Relaxed structures: AgZn2GaTe4

In AgZn2GaTe4, every Zn atom was replaced by Ca, Co or Cu. Each began in the structure of AgZn2GaTe4, and the atoms and the lattice relaxed within its symmetry.

AgZn2GaTe4 (I-42m), relaxed in PBEsol (VASP):
{"group": "I-42m", "cell": {"a": 6.171, "c": 12.138}, "sites": [["Ag", "2a", 0, 0, 0], ["Ga", "2b", 0, 0, 0.5], ["Te", "8i", 0.2434, 0.2434, 0.6279], ["Zn", "4d", 0, 0.5, 0.25]]}

AgZn2GaTe4 (I-42m), relaxed in N12 (VASP):
{"group": "I-42m", "cell": {"a": 6.201, "c": 12.161}, "sites": [["Ag", "2a", 0, 0, 0], ["Ga", "2b", 0, 0, 0.5], ["Te", "8i", 0.2417, 0.2417, 0.6279], ["Zn", "4d", 0, 0.5, 0.25]]}

AgCa2GaTe4 (I-42m), unstable to distortion according to a learned potential, relaxed in r2SCAN (VASP):
{"group": "I-42m", "cell": {"a": 6.638, "c": 13.566}, "sites": [["Ag", "2a", 0, 0, 0], ["Ca", "4d", 0, 0.5, 0.25], ["Ga", "2b", 0, 0, 0.5], ["Te", "8i", 0.2354, 0.2354, 0.6072]]}

AgCa2GaTe4 (I-42m), unstable to distortion according to a learned potential, relaxed in N12 (VASP):
{"group": "I-42m", "cell": {"a": 6.58, "c": 13.454}, "sites": [["Ag", "2a", 0, 0, 0], ["Ca", "4d", 0, 0.5, 0.25], ["Ga", "2b", 0, 0, 0.5], ["Te", "8i", 0.2362, 0.2362, 0.6079]]}

AgCo2GaTe4 (I-42m), not the ground state, relaxed in PBEsol (VASP) (doubtful):
{"group": "I-42m", "cell": {"a": 5.926, "c": 11.576}, "sites": [["Ag", "2a", 0, 0, 0], ["Co", "4d", 0, 0.5, 0.25], ["Ga", "2b", 0, 0, 0.5], ["Te", "8i", 0.247, 0.247, 0.6454]]}

AgCo2GaTe4 (I-42m), not the ground state, relaxed in N12 (VASP) (doubtful):
{"group": "I-42m", "cell": {"a": 5.981, "c": 11.464}, "sites": [["Ag", "2a", 0, 0, 0], ["Co", "4d", 0, 0.5, 0.25], ["Ga", "2b", 0, 0, 0.5], ["Te", "8i", 0.245, 0.245, 0.6462]]}

AgCu2GaTe4 (I-42m), relaxed in r2SCAN (VASP):
{"group": "I-42m", "cell": {"a": 6.099, "c": 11.839}, "sites": [["Ag", "2a", 0, 0, 0], ["Cu", "4d", 0, 0.5, 0.25], ["Ga", "2b", 0, 0, 0.5], ["Te", "8i", 0.2432, 0.2432, 0.6347]]}

AgCu2GaTe4 (I-42m), relaxed in N12 (VASP):
{"group": "I-42m", "cell": {"a": 6.076, "c": 11.784}, "sites": [["Ag", "2a", 0, 0, 0], ["Cu", "4d", 0, 0.5, 0.25], ["Ga", "2b", 0, 0, 0.5], ["Te", "8i", 0.2434, 0.2434, 0.6347]]}
